Relaxed crystal structures

Sr4Zr3TiO12 (P-1), relaxed in r2SCAN:
{"group": "P-1", "cell": {"a": 5.736, "b": 5.742, "c": 8.138, "alpha": 89.94, "beta": 89.97, "gamma": 89.94}, "sites": [["Sr", "2i", 0.0022, 0.4805, 0.7416], ["Sr", "2i", 0.4975, 0.9778, 0.7421], ["Zr", "1a", 0, 0, 0], ["Zr", "1b", 0, 0, 0.5], ["Zr", "1e", 0.5, 0.5, 0], ["Ti", "1h", 0.5, 0.5, 0.5], ["O", "2i", 0.0636, 0.9849, 0.2511], ["O", "2i", 0.2023, 0.7017, 0.9663], ["O", "2i", 0.2417, 0.7264, 0.5309], ["O", "2i", 0.2735, 0.241, 0.5287], ["O", "2i", 0.2985, 0.2022, 0.9694], ["O", "2i", 0.4424, 0.4916, 0.2592]]}
